Relaxed crystal structures

Pt2CrO7 (P63mc), relaxed in r2SCAN+rVV10:
{"group": "P6_3mc", "cell": {"a": 5.666, "c": 9.816}, "sites": [["Pt", "2b", "1/3", "2/3", 0], ["Pt", "2b", "1/3", "2/3", 0.383], ["Cr", "2a", 0, 0, 0.0621], ["O", "2a", 0, 0, 0.403], ["O", "6c", 0.1635, 0.8365, 0.1153], ["O", "6c", 0.4838, 0.5162, 0.8678]]}

Pt2CrO7 (P-3), relaxed in r2SCAN+rVV10:
{"group": "P-3", "cell": {"a": 5.038, "c": 11.027}, "sites": [["Pt", "2d", "1/3", "2/3", 0.0011], ["Pt", "2c", 0, 0, 0.1924], ["Cr", "2d", "1/3", "2/3", 0.3477], ["O", "2d", "1/3", "2/3", 0.4893], ["O", "6g", 0.3566, 0.0062, 0.1033], ["O", "6g", 0.2944, 0.3292, 0.301]]}

Pt2CrO7 (P21), relaxed in r2SCAN+rVV10:
{"group": "P2_1", "cell": {"a": 6.177, "b": 4.668, "c": 9.193, "beta": 92.8}, "sites": [["Pt", "2a", 0.8788, 0.4982, 0.1183], ["Pt", "2a", 0.3874, 0.5, 0.119], ["Cr", "2a", 0.1482, 0.017, 0.3155], ["O", "2a", 0.1274, 0.3534, -0.0002], ["O", "2a", 0.6221, 0.3553, 0.0009], ["O", "2a", 0.1407, 0.6725, 0.2281], ["O", "2a", 0.6423, 0.6622, 0.2278], ["O", "2a", 0.9201, 0.1779, 0.2615], ["O", "2a", 0.3696, 0.1867, 0.2645], ["O", "2a", 0.1589, 0.9759, 0.4838]]}

Pt2CrO7 (P-1), relaxed in r2SCAN+rVV10:
{"group": "P-1", "cell": {"a": 6.994, "b": 6.999, "c": 35.534, "alpha": 88.8, "beta": 88.83, "gamma": 80.17}, "sites": [["Pt", "2i", 0.0753, 0.0745, 0.1837], ["Pt", "2i", 0.0755, 0.5742, 0.1837], ["Pt", "2i", 0.0848, 0.085, 0.9632], ["Pt", "2i", 0.0848, 0.585, 0.9632], ["Pt", "2i", 0.0961, 0.0974, 0.7427], ["Pt", "2i", 0.0955, 0.5978, 0.7426], ["Pt", "2i", 0.2454, 0.2448, 0.1103], ["Pt", "2i", 0.2455, 0.7447, 0.1103], ["Pt", "2i", 0.2546, 0.2552, 0.8897], ["Pt", "2i", 0.2545, 0.7553, 0.8897], ["Pt", "2i", 0.4039, 0.4026, 0.2573], ["Pt", "2i", 0.4045, 0.9022, 0.2574], ["Pt", "2i", 0.4152, 0.415, 0.0368], ["Pt", "2i", 0.4152, 0.915, 0.0368], ["Pt", "2i", 0.4245, 0.9258, 0.8163], ["Pt", "2i", 0.4247, 0.4255, 0.8163], ["Cr", "2i", 0.0721, 0.6009, 0.4021], ["Cr", "2i", 0.0757, 0.101, 0.3976], ["Cr", "2i", 0.2428, 0.7367, 0.3277], ["Cr", "2i", 0.25, 0.2317, 0.3292], ["Cr", "2i", 0.25, 0.2684, 0.6708], ["Cr", "2i", 0.2573, 0.7634, 0.6723], ["Cr", "2i", 0.4243, 0.399, 0.6024], ["Cr", "2i", 0.4279, 0.8991, 0.5979], ["O", "2i", 0.0033, 0.8596, 0.7628], ["O", "2i", 0.0075, 0.1831, 0.4365], ["O", "2i", 0.0095, 0.3119, 0.6554], ["O", "2i", 0.0092, 0.6489, 0.1301], ["O", "2i", 0.0111, 0.1513, 0.0169], ["O", "2i", 0.0158, 0.1633, 0.7962], ["O", "2i", 0.0162, 0.7094, 0.6922], ["O", "2i", 0.0183, 0.6591, 0.9096], ["O", "2i", 0.0481, 0.8384, 0.409], ["O", "2i", 0.1331, 0.3267, 0.3731], ["O", "2i", 0.1419, 0.4955, 0.2373], ["O", "2i", 0.1498, 0.0084, 0.1301], ["O", "2i", 0.1509, 0.4509, 0.5909], ["O", "2i", 0.1514, 0.5111, 0.0169], ["O", "2i", 0.1587, 0.0188, 0.9095], ["O", "2i", 0.1622, 0.5171, 0.7962], ["O", "2i", 0.1637, 0.8263, 0.2791], ["O", "2i", 0.171, 0.3109, 0.1639], ["O", "2i", 0.1737, 0.3379, 0.7212], ["O", "2i", 0.1738, 0.864, 0.6267], ["O", "2i", 0.1789, 0.8189, 0.0566], ["O", "2i", 0.1807, 0.3214, 0.9434], ["O", "2i", 0.1869, 0.5024, 0.4365], ["O", "2i", 0.1882, 0.8298, 0.8361], ["O", "2i", 0.1888, 0.9972, 0.3453], ["O", "2i", 0.19, 0.2993, 0.508], ["O", "2i", 0.1985, 0.8134, 0.4908], ["O", "2i", 0.2089, 0.0207, 0.6922], ["O", "2i", 0.2911, 0.4793, 0.3078], ["O", "2i", 0.2945, 0.688, 0.5093], ["O", "2i", 0.3111, 0.5028, 0.6547], ["O", "2i", 0.3118, 0.6702, 0.1639], ["O", "2i", 0.3131, 0.9976, 0.5635], ["O", "2i", 0.3193, 0.1786, 0.0566], ["O", "2i", 0.3189, 0.196, 0.4916], ["O", "2i", 0.3211, 0.6811, 0.9434], ["O", "2i", 0.3263, 0.1621, 0.2788], ["O", "2i", 0.3262, 0.636, 0.3733], ["O", "2i", 0.3289, 0.1891, 0.8361], ["O", "2i", 0.3363, 0.6737, 0.7209], ["O", "2i", 0.3378, 0.9829, 0.2038], ["O", "2i", 0.3413, 0.4812, 0.0905], ["O", "2i", 0.349, 0.0491, 0.4091], ["O", "2i", 0.3486, 0.9889, 0.9831], ["O", "2i", 0.3502, 0.4916, 0.8699], ["O", "2i", 0.3581, 0.0045, 0.7627], ["O", "2i", 0.3669, 0.1733, 0.6269], ["O", "2i", 0.452, 0.6616, 0.5911], ["O", "2i", 0.4817, 0.8409, 0.0904], ["O", "2i", 0.4841, 0.3367, 0.2038], ["O", "2i", 0.4838, 0.7906, 0.3078], ["O", "2i", 0.4889, 0.3487, 0.9831], ["O", "2i", 0.4905, 0.1881, 0.3445], ["O", "2i", 0.4908, 0.851, 0.8699], ["O", "2i", 0.4919, 0.3169, 0.5635], ["O", "2i", 0.4967, 0.6404, 0.2372]]}

Pt2CrO7 (Pm), relaxed in r2SCAN+rVV10:
{"group": "Pm", "cell": {"a": 6.334, "b": 3.051, "c": 44.928, "beta": 91.72}, "sites": [["Pt", "1a", 0, 0, 0], ["Pt", "1a", 0.0227, 0, 0.1434], ["Pt", "1a", 0.0462, 0, 0.2868], ["Pt", "1a", 0.4878, 0, 0.9283], ["Pt", "1a", 0.5114, 0, 0.0717], ["Pt", "1a", 0.5341, 0, 0.2151], ["Pt", "1a", 0.5659, 0, 0.3588], ["Pt", "1a", 0.9682, 0, 0.8563], ["Pt", "1b", 0.0114, 0.5, 0.0717], ["Pt", "1b", 0.0341, 0.5, 0.2151], ["Pt", "1b", 0.0665, 0.5, 0.3587], ["Pt", "1b", 0.4676, 0.5, 0.8564], ["Pt", "1b", 0.4999, 0.5, 1], ["Pt", "1b", 0.5226, 0.5, 0.1434], ["Pt", "1b", 0.5465, 0.5, 0.2868], ["Pt", "1b", 0.9876, 0.5, 0.9283], ["Cr", "1a", 0.0967, 0, 0.4296], ["Cr", "1a", 0.4372, 0, 0.7855], ["Cr", "1a", 0.6122, 0, 0.5009], ["Cr", "1a", 0.9237, 0, 0.714], ["Cr", "1b", 0.1102, 0.5, 0.4988], ["Cr", "1b", 0.4262, 0.5, 0.7164], ["Cr", "1b", 0.6002, 0.5, 0.429], ["Cr", "1b", 0.9335, 0.5, 0.786], ["O", "1a", 0.03, 0, 0.9005], ["O", "1a", 0.0537, 0, 0.387], ["O", "1a", 0.0596, 0, 0.0441], ["O", "1a", 0.0821, 0, 0.1875], ["O", "1a", 0.1044, 0, 0.3309], ["O", "1a", 0.109, 0, 0.4692], ["O", "1a", 0.1154, 0, 0.5206], ["O", "1a", 0.4186, 0, 0.6946], ["O", "1a", 0.426, 0, 0.746], ["O", "1a", 0.4297, 0, 0.8842], ["O", "1a", 0.4519, 0, 0.0276], ["O", "1a", 0.4745, 0, 0.171], ["O", "1a", 0.4801, 0, 0.8282], ["O", "1a", 0.504, 0, 0.3146], ["O", "1a", 0.548, 0, 0.9723], ["O", "1a", 0.5709, 0, 0.1158], ["O", "1a", 0.5935, 0, 0.2592], ["O", "1a", 0.5991, 0, 0.4541], ["O", "1a", 0.6043, 0, 0.4021], ["O", "1a", 0.6278, 0, 0.5355], ["O", "1a", 0.7538, 0, 0.6155], ["O", "1a", 0.8584, 0, 0.5935], ["O", "1a", 0.9077, 0, 0.6794], ["O", "1a", 0.9297, 0, 0.813], ["O", "1a", 0.9347, 0, 0.761], ["O", "1a", 0.9406, 0, 0.9559], ["O", "1a", 0.9632, 0, 0.0993], ["O", "1a", 0.9861, 0, 0.2428], ["O", "1b", 0.1163, 0.5, 0.7188], ["O", "1b", 0.1592, 0.5, 0.8489], ["O", "1b", 0.1781, 0.5, 0.6375], ["O", "1b", 0.1907, 0.5, 0.992], ["O", "1b", 0.2134, 0.5, 0.1355], ["O", "1b", 0.2293, 0.5, 0.5756], ["O", "1b", 0.2372, 0.5, 0.279], ["O", "1b", 0.2457, 0.5, 0.7875], ["O", "1b", 0.2883, 0.5, 0.4276], ["O", "1b", 0.2969, 0.5, 0.9361], ["O", "1b", 0.3207, 0.5, 0.0796], ["O", "1b", 0.3434, 0.5, 0.2231], ["O", "1b", 0.3682, 0.5, 0.6396], ["O", "1b", 0.3748, 0.5, 0.3662], ["O", "1b", 0.4172, 0.5, 0.5804], ["O", "1b", 0.4184, 0.5, 0.4963], ["O", "1b", 0.6305, 0.5, 0.7857], ["O", "1b", 0.6785, 0.5, 0.9204], ["O", "1b", 0.7021, 0.5, 0.0638], ["O", "1b", 0.7248, 0.5, 0.2072], ["O", "1b", 0.7297, 0.5, 0.7197], ["O", "1b", 0.7572, 0.5, 0.3514], ["O", "1b", 0.7769, 0.5, 0.8636], ["O", "1b", 0.8054, 0.5, 0.4953], ["O", "1b", 0.8092, 0.5, 0.0079], ["O", "1b", 0.8319, 0.5, 0.1514], ["O", "1b", 0.8555, 0.5, 0.2948], ["O", "1b", 0.9035, 0.5, 0.4294]]}

Pt2CrO7 (P21/c), relaxed in r2SCAN+rVV10:
{"group": "P2_1/c", "cell": {"a": 34.809, "b": 4.54, "c": 5.347, "beta": 91.26}, "sites": [["Pt", "4e", 0.1058, 0.0002, 0.0379], ["Pt", "4e", 0.2487, 0.5008, 0.911], ["Pt", "4e", 0.3234, 0.0005, 0.0895], ["Pt", "4e", 0.3985, 0.5143, 0.2697], ["Cr", "4e", 0.0337, 0.5002, 0.8472], ["Cr", "4e", 0.1773, 0.0003, 0.7232], ["O", "4e", 0.0142, 0.1903, 0.641], ["O", "4e", 0.0542, 0.6904, 0.5578], ["O", "4e", 0.0837, 0.1728, 0.3436], ["O", "4e", 0.1278, 0.673, 0.232], ["O", "4e", 0.1577, 0.1893, 0.0171], ["O", "4e", 0.1966, 0.6844, 0.9275], ["O", "4e", 0.2273, 0.1629, 0.7237], ["O", "4e", 0.269, 0.6459, 0.5869], ["O", "4e", 0.303, 0.148, 0.4114], ["O", "4e", 0.3429, 0.6468, 0.2644], ["O", "4e", 0.3777, 0.1566, 0.0864], ["O", "4e", 0.4199, 0.6676, 0.964], ["O", "4e", 0.4532, 0.1644, 0.7987], ["O", "4e", 0.4798, 0.5076, 0.2529]]}
